Relaxed point defects in Cu2InBS4 (I-4)

Each is one defect in a periodic cell, named by the atoms that it adds and removes. Nearby atoms may have rearranged, and its site needn't be the most stable one. Unless it was free, the lattice is the bulk crystal's, which may come from another functional.

One S vacancy (B8Cu16In8S31), relaxed in r2SCANh:
63
Lattice="-10.4531 0 0 -10.4531 -10.4531 0 5.2265 5.2265 10.2255" pbc="T T T"
In -7.87 -2.646 0.006
Cu -5.122 -0.005 0.02
In -13.053 -7.863 0.054
Cu -10.47 -5.197 0.088
S -3.713 -1.173 1.348
S -17.049 -9.397 1.434
S -6.546 -4.17 1.404
S -9.045 -1.049 1.442
S -11.832 -9.415 1.492
S -14.24 -6.309 1.536
S -9.017 -6.271 1.485
S -11.879 -4.132 1.506
B -7.777 -5.213 2.537
Cu -10.465 -2.596 2.533
Cu -5.144 -2.594 2.473
B -2.623 -0.076 2.499
B -7.813 -0.003 2.525
Cu -15.675 -7.864 2.578
Cu -10.458 -7.82 2.584
B -13.003 -5.225 2.592
S -8.82 -3.953 3.614
S -6.748 -1.219 3.607
S -8.871 1.226 3.616
S -3.687 1.155 3.63
S -11.982 -6.448 3.722
S -6.754 -6.425 3.662
S -14.109 -4.016 3.673
S -1.548 -1.23 3.659
In -10.422 -5.099 5.047
Cu -7.852 -7.826 5.108
In -5.211 -5.201 5.139
Cu -2.621 -2.609 5.136
Cu -7.806 -2.547 5.149
In -5.253 -0.003 5.127
In 0.015 0.027 5.058
Cu -2.708 2.591 5.097
S -14.512 -6.795 6.619
S -9.308 -6.761 6.563
S -6.447 -3.675 6.624
S -11.629 -3.617 6.606
S -4.02 -1.554 6.608
S -9.207 -1.449 6.615
S -6.511 1.536 6.616
S -1.25 1.55 6.596
B -0.353 2.952 7.338
Cu -13.111 -5.167 7.682
B -5.218 -2.627 7.706
B -10.416 -2.541 7.69
Cu -2.664 -0.02 7.75
B -5.307 2.627 7.722
Cu -7.808 -5.254 7.775
Cu -7.757 -0.05 7.755
S -1.089 3.871 8.748
S -9.379 -3.785 8.76
S -4.162 -3.837 8.812
S -6.244 -1.427 8.838
S -11.421 -1.28 8.795
S -4.207 1.39 8.779
S -6.433 3.674 8.858
In -8.251 1.973 9.868
In -13.015 -2.566 10.218
Cu -10.147 0.083 10.156
Cu 5.132 5.15 10.181
